Relaxed crystal structures

BaHCl (P4/nmm), relaxed in PBE:
{"group": "P4/nmm", "origin": 2, "cell": {"a": 4.418, "c": 7.268}, "sites": [["Ba", "2c", 0.25, 0.25, 0.2065], ["H", "2a", 0.75, 0.25, 0], ["Cl", "2c", 0.25, 0.25, 0.6549]]}

BaICl (Pnma), relaxed in PBE:
{"group": "Pnma", "cell": {"a": 8.679, "b": 5.037, "c": 9.807}, "sites": [["Ba", "4c", 0.2833, 0.25, 0.1192], ["Cl", "4c", 0.144, 0.25, 0.4326], ["I", "4c", 0.025, 0.25, 0.8299]]}

Ba5Sb3Cl (P63/mcm), relaxed in PBE:
{"group": "P6_3/mcm", "cell": {"a": 10.136, "c": 7.891}, "sites": [["Ba", "4d", "1/3", "2/3", 0], ["Ba", "6g", 0.257, 0, 0.25], ["Sb", "6g", 0.6078, 0, 0.25], ["Cl", "2b", 0, 0, 0]]}

Ba5I8Cl2 (Immm), relaxed in PBE:
{"group": "Immm", "cell": {"a": 18.791, "b": 16.851, "c": 5.234}, "sites": [["Ba", "4g", 0, 0.158, 0], ["Ba", "4f", 0.3067, 0.5, 0], ["Ba", "2b", 0, 0.5, 0.5], ["Cl", "4e", 0.0958, 0, 0], ["I", "8n", 0.3789, 0.3139, 0], ["I", "4e", 0.3139, 0, 0], ["I", "4g", 0, 0.3668, 0]]}

Ba3I5Cl (C2/m), relaxed in PBE:
{"group": "C2/m", "cell": {"a": 21.166, "b": 5.324, "c": 16.654, "beta": 103.14}, "sites": [["Ba", "4i", 0.1121, 0, 0.0923], ["Ba", "4i", 0.5695, 0, 0.805], ["Ba", "4i", 0.227, 0, 0.6303], ["Cl", "4i", 0.0333, 0, 0.9028], ["I", "4i", 0.3976, 0, 0.768], ["I", "4i", 0.6703, 0, 0.0006], ["I", "4i", 0.0697, 0, 0.6711], ["I", "4i", 0.6669, 0, 0.5017], ["I", "4i", 0.2671, 0, 0.2274]]}

Ba5I8Cl2 (C2/m), relaxed in PBE:
{"group": "C2/m", "cell": {"a": 25.939, "b": 5.304, "c": 17.305, "beta": 141.82}, "sites": [["Ba", "4i", 0.1601, 0, 0.1916], ["Ba", "4i", 0.5076, 0, 0.7922], ["Ba", "2c", 0, 0, 0.5], ["Cl", "4i", 0.0019, 0, 0.8954], ["I", "4i", 0.6975, 0, 0.1112], ["I", "4i", 0.3135, 0, 0.6496], ["I", "4i", 0.0922, 0, 0.7873], ["I", "4i", 0.3928, 0, 0.467]]}

Ba3I5Cl (P2/m), relaxed in PBE:
{"group": "P2/m", "cell": {"a": 16.849, "b": 5.205, "c": 14.134, "beta": 103.22}, "sites": [["Ba", "2m", 0.0533, 0, 0.1869], ["Ba", "2n", 0.2234, 0.5, 0.9752], ["Ba", "1d", 0.5, 0, 0], ["Ba", "1f", 0, 0.5, 0.5], ["Cl", "2m", 0.1068, 0, 0.9847], ["I", "2n", 0.1897, 0.5, 0.2086], ["I", "2n", 0.929, 0.5, 0.2464], ["I", "2m", 0.3023, 0, 0.8602], ["I", "2n", 0.4228, 0.5, 0.1154], ["I", "2m", 0.1161, 0, 0.4436]]}

Ba3I5Cl (P21/m), relaxed in PBE:
{"group": "P2_1/m", "cell": {"a": 17.114, "b": 5.182, "c": 16.469, "beta": 116.35}, "sites": [["Ba", "2e", 0.1523, 0.25, 0.0948], ["Ba", "2e", 0.386, 0.75, 0.0332], ["Ba", "2e", 0.3746, 0.75, 0.3708], ["Cl", "2e", 0.2892, 0.75, 0.1573], ["I", "2e", 0.0301, 0.75, 0.1168], ["I", "2e", 0.2417, 0.25, 0.9387], ["I", "2e", 0.2319, 0.25, 0.3334], ["I", "2e", 0.5353, 0.25, 0.1285], ["I", "2e", 0.52, 0.25, 0.3937]]}
